Relaxed structures from a DFT study of Cr on Al's site in NiAl (Pm-3m)

They can include metastable forms and reference structures, such as a clean host or a free molecule. Learned potentials proposed many of the starting structures, and made any amorphous part.

A periodic cell (Al63CrNi64, net moment 3 μB), relaxed in PBEsol:
128
Lattice="11.4477 0 0 0 11.4477 0 0 0 11.4477" pbc="T T T"
Ni 5.727 0.002 0.002
Ni 8.583 0.002 0.002
Ni 5.727 2.86 0.002
Ni 8.583 2.86 0.002
Ni 0.002 5.727 0.002
Ni 2.86 5.727 0.002
Ni 5.725 5.725 0
Ni 8.584 5.725 0
Ni 0.002 8.583 0.002
Ni 2.86 8.583 0.002
Ni 5.725 8.584 0
Ni 8.584 8.584 0
Cr 1.431 1.431 1.431
Al 4.265 1.431 1.431
Al 7.155 1.431 1.431
Al 10.045 1.431 1.431
Al 1.431 4.265 1.431
Al 4.294 4.294 1.431
Al 7.155 4.292 1.431
Al 10.015 4.294 1.431
Al 1.431 7.155 1.431
Al 4.292 7.155 1.431
Al 7.155 7.155 1.431
Al 10.017 7.155 1.431
Al 1.431 10.045 1.431
Al 4.294 10.015 1.431
Al 7.155 10.017 1.431
Al 10.015 10.015 1.431
Ni 5.727 0.002 2.86
Ni 8.583 0.002 2.86
Ni 2.87 2.87 2.87
Ni 5.727 2.86 2.86
Ni 8.583 2.86 2.86
Ni 11.44 2.87 2.87
Ni 0.002 5.727 2.86
Ni 2.86 5.727 2.86
Ni 5.725 5.725 2.862
Ni 8.584 5.725 2.862
Ni 0.002 8.583 2.86
Ni 2.86 8.583 2.86
Ni 5.725 8.584 2.862
Ni 8.584 8.584 2.862
Ni 2.87 11.44 2.87
Ni 11.44 11.44 2.87
Al 1.431 1.431 4.265
Al 4.294 1.431 4.294
Al 7.155 1.431 4.292
Al 10.015 1.431 4.294
Al 1.431 4.294 4.294
Al 4.294 4.294 4.294
Al 7.155 4.292 4.292
Al 10.016 4.294 4.294
Al 1.431 7.155 4.292
Al 4.292 7.155 4.292
Al 7.155 7.155 4.296
Al 10.017 7.155 4.292
Al 1.431 10.015 4.294
Al 4.294 10.016 4.294
Al 7.155 10.017 4.292
Al 10.016 10.016 4.294
Ni 0.002 0.002 5.727
Ni 2.86 0.002 5.727
Ni 5.725 0 5.725
Ni 8.584 0 5.725
Ni 0.002 2.86 5.727
Ni 2.86 2.86 5.727
Ni 5.725 2.862 5.725
Ni 8.584 2.862 5.725
Ni 0 5.725 5.725
Ni 2.862 5.725 5.725
Ni 5.721 5.721 5.721
Ni 8.588 5.721 5.721
Ni 0 8.584 5.725
Ni 2.862 8.584 5.725
Ni 5.721 8.588 5.721
Ni 8.588 8.588 5.721
Al 1.431 1.431 7.155
Al 4.292 1.431 7.155
Al 7.155 1.431 7.155
Al 10.017 1.431 7.155
Al 1.431 4.292 7.155
Al 4.292 4.292 7.155
Al 7.155 4.296 7.155
Al 10.017 4.292 7.155
Al 1.431 7.155 7.155
Al 4.296 7.155 7.155
Al 7.155 7.155 7.155
Al 10.014 7.155 7.155
Al 1.431 10.017 7.155
Al 4.292 10.017 7.155
Al 7.155 10.014 7.155
Al 10.017 10.017 7.155
Ni 0.002 0.002 8.583
Ni 2.86 0.002 8.583
Ni 5.725 0 8.584
Ni 8.584 0 8.584
Ni 0.002 2.86 8.583
Ni 2.86 2.86 8.583
Ni 5.725 2.862 8.584
Ni 8.584 2.862 8.584
Ni 0 5.725 8.584
Ni 2.862 5.725 8.584
Ni 5.721 5.721 8.588
Ni 8.588 5.721 8.588
Ni 0 8.584 8.584
Ni 2.862 8.584 8.584
Ni 5.721 8.588 8.588
Ni 8.588 8.588 8.588
Al 1.431 1.431 10.045
Al 4.294 1.431 10.015
Al 7.155 1.431 10.017
Al 10.015 1.431 10.015
Al 1.431 4.294 10.015
Al 4.294 4.294 10.016
Al 7.155 4.292 10.017
Al 10.016 4.294 10.016
Al 1.431 7.155 10.017
Al 4.292 7.155 10.017
Al 7.155 7.155 10.014
Al 10.017 7.155 10.017
Al 1.431 10.015 10.015
Al 4.294 10.016 10.016
Al 7.155 10.017 10.017
Al 10.016 10.016 10.016
Ni 2.87 2.87 11.44
Ni 11.44 2.87 11.44
Ni 2.87 11.44 11.44
Ni 11.44 11.44 11.44

A periodic cell (Al63CrNi64, net moment 3.8 μB), relaxed in r2SCAN:
128
Lattice="11.4544 0 0 0 11.4544 0 0 0 11.4544" pbc="T T T"
Ni 5.729 0.002 0.002
Ni 8.589 0.002 0.002
Ni 5.729 2.862 0.002
Ni 8.589 2.862 0.002
Ni 0.002 5.729 0.002
Ni 2.862 5.729 0.002
Ni 5.73 5.73 0
Ni 8.588 5.73 0
Ni 0.002 8.589 0.002
Ni 2.862 8.589 0.002
Ni 5.73 8.588 0
Ni 8.588 8.588 0
Cr 1.432 1.432 1.432
Al 4.268 1.432 1.432
Al 7.159 1.432 1.432
Al 10.05 1.432 1.432
Al 1.432 4.268 1.432
Al 4.299 4.299 1.432
Al 7.159 4.295 1.432
Al 10.019 4.299 1.432
Al 1.432 7.159 1.432
Al 4.295 7.159 1.432
Al 7.159 7.159 1.432
Al 10.023 7.159 1.432
Al 1.432 10.05 1.432
Al 4.299 10.019 1.432
Al 7.159 10.023 1.432
Al 10.019 10.019 1.432
Ni 5.729 0.002 2.862
Ni 8.589 0.002 2.862
Ni 2.887 2.887 2.887
Ni 5.729 2.862 2.862
Ni 8.589 2.862 2.862
Ni 11.431 2.887 2.887
Ni 0.002 5.729 2.862
Ni 2.862 5.729 2.862
Ni 5.73 5.73 2.864
Ni 8.588 5.73 2.864
Ni 0.002 8.589 2.862
Ni 2.862 8.589 2.862
Ni 5.73 8.588 2.864
Ni 8.588 8.588 2.864
Ni 2.887 11.431 2.887
Ni 11.431 11.431 2.887
Al 1.432 1.432 4.268
Al 4.299 1.432 4.299
Al 7.159 1.432 4.295
Al 10.019 1.432 4.299
Al 1.432 4.299 4.299
Al 4.3 4.3 4.3
Al 7.159 4.295 4.295
Al 10.018 4.3 4.3
Al 1.432 7.159 4.295
Al 4.295 7.159 4.295
Al 7.159 7.159 4.298
Al 10.023 7.159 4.295
Al 1.432 10.019 4.299
Al 4.3 10.018 4.3
Al 7.159 10.023 4.295
Al 10.018 10.018 4.3
Ni 0.002 0.002 5.729
Ni 2.862 0.002 5.729
Ni 5.73 0 5.73
Ni 8.588 0 5.73
Ni 0.002 2.862 5.729
Ni 2.862 2.862 5.729
Ni 5.73 2.864 5.73
Ni 8.588 2.864 5.73
Ni 0 5.73 5.73
Ni 2.864 5.73 5.73
Ni 5.726 5.726 5.726
Ni 8.592 5.726 5.726
Ni 0 8.588 5.73
Ni 2.864 8.588 5.73
Ni 5.726 8.592 5.726
Ni 8.592 8.592 5.726
Al 1.432 1.432 7.159
Al 4.295 1.432 7.159
Al 7.159 1.432 7.159
Al 10.023 1.432 7.159
Al 1.432 4.295 7.159
Al 4.295 4.295 7.159
Al 7.159 4.298 7.159
Al 10.023 4.295 7.159
Al 1.432 7.159 7.159
Al 4.298 7.159 7.159
Al 7.159 7.159 7.159
Al 10.02 7.159 7.159
Al 1.432 10.023 7.159
Al 4.295 10.023 7.159
Al 7.159 10.02 7.159
Al 10.023 10.023 7.159
Ni 0.002 0.002 8.589
Ni 2.862 0.002 8.589
Ni 5.73 0 8.588
Ni 8.588 0 8.588
Ni 0.002 2.862 8.589
Ni 2.862 2.862 8.589
Ni 5.73 2.864 8.588
Ni 8.588 2.864 8.588
Ni 0 5.73 8.588
Ni 2.864 5.73 8.588
Ni 5.726 5.726 8.592
Ni 8.592 5.726 8.592
Ni 0 8.588 8.588
Ni 2.864 8.588 8.588
Ni 5.726 8.592 8.592
Ni 8.592 8.592 8.592
Al 1.432 1.432 10.05
Al 4.299 1.432 10.019
Al 7.159 1.432 10.023
Al 10.019 1.432 10.019
Al 1.432 4.299 10.019
Al 4.3 4.3 10.018
Al 7.159 4.295 10.023
Al 10.018 4.3 10.018
Al 1.432 7.159 10.023
Al 4.295 7.159 10.023
Al 7.159 7.159 10.02
Al 10.023 7.159 10.023
Al 1.432 10.019 10.019
Al 4.3 10.018 10.018
Al 7.159 10.023 10.023
Al 10.018 10.018 10.018
Ni 2.887 2.887 11.431
Ni 11.431 2.887 11.431
Ni 2.887 11.431 11.431
Ni 11.431 11.431 11.431

A periodic cell (Al63CrNi64, net moment 3.3 μB), relaxed in RPBE:
128
Lattice="11.6656 0 0 0 11.6656 0 0 0 11.6656" pbc="T T T"
Ni 5.835 0.002 0.002
Ni 8.746 0.002 0.002
Ni 5.835 2.914 0.002
Ni 8.746 2.914 0.002
Ni 0.002 5.835 0.002
Ni 2.914 5.835 0.002
Ni 5.835 5.835 0
Ni 8.746 5.835 0
Ni 0.002 8.746 0.002
Ni 2.914 8.746 0.002
Ni 5.835 8.746 0
Ni 8.746 8.746 0
Cr 1.458 1.458 1.458
Al 4.342 1.458 1.458
Al 7.291 1.458 1.458
Al 10.24 1.458 1.458
Al 1.458 4.342 1.458
Al 4.378 4.378 1.458
Al 7.291 4.374 1.458
Al 10.204 4.378 1.458
Al 1.458 7.291 1.458
Al 4.374 7.291 1.458
Al 7.291 7.291 1.458
Al 10.208 7.291 1.458
Al 1.458 10.24 1.458
Al 4.378 10.204 1.458
Al 7.291 10.208 1.458
Al 10.204 10.204 1.458
Ni 5.835 0.002 2.914
Ni 8.746 0.002 2.914
Ni 2.937 2.937 2.937
Ni 5.835 2.914 2.914
Ni 8.746 2.914 2.914
Ni 11.645 2.937 2.937
Ni 0.002 5.835 2.914
Ni 2.914 5.835 2.914
Ni 5.835 5.835 2.917
Ni 8.746 5.835 2.917
Ni 0.002 8.746 2.914
Ni 2.914 8.746 2.914
Ni 5.835 8.746 2.917
Ni 8.746 8.746 2.917
Ni 2.937 11.645 2.937
Ni 11.645 11.645 2.937
Al 1.458 1.458 4.342
Al 4.378 1.458 4.378
Al 7.291 1.458 4.374
Al 10.204 1.458 4.378
Al 1.458 4.378 4.378
Al 4.379 4.379 4.379
Al 7.291 4.374 4.374
Al 10.203 4.379 4.379
Al 1.458 7.291 4.374
Al 4.374 7.291 4.374
Al 7.291 7.291 4.379
Al 10.208 7.291 4.374
Al 1.458 10.204 4.378
Al 4.379 10.203 4.379
Al 7.291 10.208 4.374
Al 10.203 10.203 4.379
Ni 0.002 0.002 5.835
Ni 2.914 0.002 5.835
Ni 5.835 0 5.835
Ni 8.746 0 5.835
Ni 0.002 2.914 5.835
Ni 2.914 2.914 5.835
Ni 5.835 2.917 5.835
Ni 8.746 2.917 5.835
Ni 0 5.835 5.835
Ni 2.917 5.835 5.835
Ni 5.831 5.831 5.831
Ni 8.751 5.831 5.831
Ni 0 8.746 5.835
Ni 2.917 8.746 5.835
Ni 5.831 8.751 5.831
Ni 8.751 8.751 5.831
Al 1.458 1.458 7.291
Al 4.374 1.458 7.291
Al 7.291 1.458 7.291
Al 10.208 1.458 7.291
Al 1.458 4.374 7.291
Al 4.374 4.374 7.291
Al 7.291 4.379 7.291
Al 10.208 4.374 7.291
Al 1.458 7.291 7.291
Al 4.379 7.291 7.291
Al 7.291 7.291 7.291
Al 10.203 7.291 7.291
Al 1.458 10.208 7.291
Al 4.374 10.208 7.291
Al 7.291 10.203 7.291
Al 10.208 10.208 7.291
Ni 0.002 0.002 8.746
Ni 2.914 0.002 8.746
Ni 5.835 0 8.746
Ni 8.746 0 8.746
Ni 0.002 2.914 8.746
Ni 2.914 2.914 8.746
Ni 5.835 2.917 8.746
Ni 8.746 2.917 8.746
Ni 0 5.835 8.746
Ni 2.917 5.835 8.746
Ni 0 8.746 8.746
Ni 2.917 8.746 8.746
Ni 5.831 5.831 8.751
Ni 8.751 5.831 8.751
Ni 5.831 8.751 8.751
Ni 8.751 8.751 8.751
Al 1.458 1.458 10.24
Al 4.378 1.458 10.204
Al 7.291 1.458 10.208
Al 10.204 1.458 10.204
Al 1.458 4.378 10.204
Al 4.379 4.379 10.203
Al 7.291 4.374 10.208
Al 10.203 4.379 10.203
Al 1.458 7.291 10.208
Al 4.374 7.291 10.208
Al 7.291 7.291 10.203
Al 10.208 7.291 10.208
Al 1.458 10.204 10.204
Al 4.379 10.203 10.203
Al 7.291 10.208 10.208
Al 10.203 10.203 10.203
Ni 2.937 2.937 11.645
Ni 11.645 2.937 11.645
Ni 2.937 11.645 11.645
Ni 11.645 11.645 11.645
